Relaxed point defects in InGa2AlO6 (C2/c)

Each is one defect in a periodic cell, named by the atoms that it adds and removes. Nearby atoms may have rearranged, and its site needn't be the most stable one. Unless it was free, the lattice is the bulk crystal's, which may come from another functional.

One interstitial B atom (Al8BGa16In8O48, charge +3), loosely relaxed in r2SCAN:
81
Lattice="-8.6807 0 -5.201 0.7476 -8.9911 -5.1961 -0.7476 -8.9911 5.1961" pbc="T T T"
O -7.358 -11.362 -7.354
O -7.16 -5.342 -7.16
O -7.348 -8.167 -7.122
Ga -5.489 -8.161 -6.751
Al -3.812 -11.015 -6.605
Al -8.478 -15.47 -6.509
Al -8.486 -6.541 -6.515
Ga -6.739 -3.74 -6.33
Ga -6.765 -12.655 -6.197
Ga -2.14 -8.199 -6.228
O -4.902 -12.486 -5.885
O -5.014 -9.767 -5.848
O -4.961 -6.837 -5.611
O -7.769 -15.657 -4.82
O -7.727 -6.684 -4.823
O -2.667 -11.211 -4.663
O -7.418 -3.807 -4.577
O -7.476 -12.702 -4.474
O -7.723 -9.94 -4.481
O -2.943 -8.208 -4.519
O -2.982 -5.414 -4.484
O -7.691 -0.964 -4.479
B -1.271 -11.279 -4.292
Ga -5.926 -9.727 -4.204
In -4.194 -12.684 -3.88
Al -8.864 -11.5 -3.891
In 0.489 -8.175 -3.92
Al -4.191 -6.921 -3.907
In -4.18 -3.662 -3.931
Al -8.409 -2.548 -3.879
Ga -7.171 -14.384 -3.682
Ga -7.141 -5.433 -3.658
O -0.89 -10.087 -3.472
Ga -3.028 -9.717 -3.509
O -0.866 -12.517 -3.414
O -5.485 -17.193 -3.269
O -5.328 -14.417 -3.33
O -5.498 -8.164 -3.27
O -5.314 -5.406 -3.319
O -4.895 -10.839 -3.144
O -0.59 -6.654 -3.006
O -5.345 -2.15 -3.049
O -3.404 -15.874 -2.179
O -3.406 -6.84 -2.2
O -8.202 -11.396 -2.142
O -3.349 -12.545 -1.893
O -8.08 -8.05 -1.885
O -7.899 -5.234 -1.945
O -3.355 -3.55 -1.872
O -3.214 -0.83 -1.907
O -3.15 -9.734 -1.703
Ga -1.518 -3.728 -1.602
Ga -1.547 -12.65 -1.52
Ga -6.231 -8.124 -1.541
In -4.515 -14.351 -1.303
In 0.083 -9.855 -1.339
In -4.529 -5.33 -1.293
Al -4.497 -10.965 -1.238
Ga -2.837 -8.057 -0.984
O -5.667 -12.525 -0.835
O -1.031 -17.108 -0.723
O -1.126 -14.255 -0.69
O -5.876 -9.768 -0.711
O -0.985 -8.061 -0.734
O -1.105 -5.27 -0.669
O -0.919 -11.391 -0.39
O -5.646 -6.849 -0.386
O -1.046 -2.425 -0.219
O -3.799 -11.123 0.445
O -3.56 -8.179 0.728
O -3.715 -5.388 0.727
Ga -1.885 -14.344 1.035
Ga -6.551 -9.78 1.021
Ga -1.889 -5.339 1.017
In -0.221 -8.148 1.297
Al -4.9 -6.988 1.319
Ga -3.208 -9.817 1.559
O -1.504 -12.728 1.918
O -1.37 -9.922 1.893
O -1.276 -6.55 2.192
In -0.559 -9.805 3.891

One interstitial B atom (Al8BGa16In8O48, charge +1), loosely relaxed in r2SCAN:
81
Lattice="-8.6807 0 -5.201 0.7476 -8.9911 -5.1961 -0.7476 -8.9911 5.1961" pbc="T T T"
In -7.992 -8.082 -9.148
O -7.193 -11.216 -7.318
O -7.274 -8.084 -7.081
O -7.17 -5.268 -7.143
Ga -5.442 -8.243 -6.73
Al -3.77 -11.076 -6.581
Al -8.44 -6.554 -6.547
Ga -2.123 -8.196 -6.256
Ga -6.768 -12.607 -6.219
Ga -6.81 -3.676 -6.249
O -4.901 -12.541 -5.903
O -4.965 -9.837 -5.818
O -4.922 -6.924 -5.594
O -7.752 -15.531 -4.892
O -7.715 -6.649 -4.829
O -2.66 -11.308 -4.596
O -7.657 -0.939 -4.557
O -7.512 -12.642 -4.502
B -1.424 -12.154 -4.469
O -2.871 -8.264 -4.542
O -2.983 -5.474 -4.491
O -7.539 -3.687 -4.509
O -7.698 -9.891 -4.439
Ga -5.857 -9.842 -4.149
In -4.195 -12.761 -3.888
Al -4.184 -7.033 -3.904
In -4.149 -3.72 -3.937
Al -8.618 -2.355 -3.787
Ga -7.214 -14.29 -3.673
Ga -7.213 -5.34 -3.68
Ga -2.366 -9.728 -3.559
O -0.508 -9.719 -3.354
O -5.522 -17.274 -3.288
O -5.397 -14.466 -3.314
O -5.498 -8.245 -3.272
O -5.361 -5.444 -3.347
O -0.775 -12.135 -3.119
O -5.213 -11.148 -3.059
O -0.505 -6.641 -3.063
O -5.259 -2.165 -3.054
O -3.473 -15.938 -2.218
O -3.426 -6.905 -2.214
O -8.266 -11.373 -2.125
O -7.939 -5.173 -1.959
O -3.386 -12.619 -1.882
O -3.164 -9.808 -1.899
O -8.146 -8.039 -1.914
O -3.366 -3.616 -1.897
O -3.159 -0.878 -1.894
Ga -6.306 -8.211 -1.591
Ga -1.513 -3.822 -1.6
Ga -1.586 -12.576 -1.465
Al 0.143 -15.402 -1.378
In -4.568 -14.398 -1.311
Al -4.529 -11.035 -1.335
In 0.167 -9.797 -1.281
In -4.615 -5.418 -1.332
Ga -2.861 -8.169 -1.031
O -1.028 -17.026 -0.771
O -5.722 -12.593 -0.76
O -1.1 -5.432 -0.839
O -1.168 -14.216 -0.708
O -5.867 -9.829 -0.745
O -1.009 -8.091 -0.735
O -0.923 -11.315 -0.361
O -5.747 -6.946 -0.432
O -1.111 -2.524 -0.212
O -3.786 -11.175 0.368
O -3.636 -8.288 0.665
O -3.906 -5.604 0.674
Ga -2.041 -5.258 0.813
Ga -1.887 -14.354 1.023
Ga -6.544 -9.867 0.981
Al -0.197 -11.448 1.317
In -0.263 -8.085 1.282
Al -4.974 -7.062 1.268
Ga -3.232 -9.885 1.525
O -1.542 -12.71 1.885
O -1.397 -9.894 1.88
O -1.318 -6.417 2.087
In -0.687 -9.812 3.893
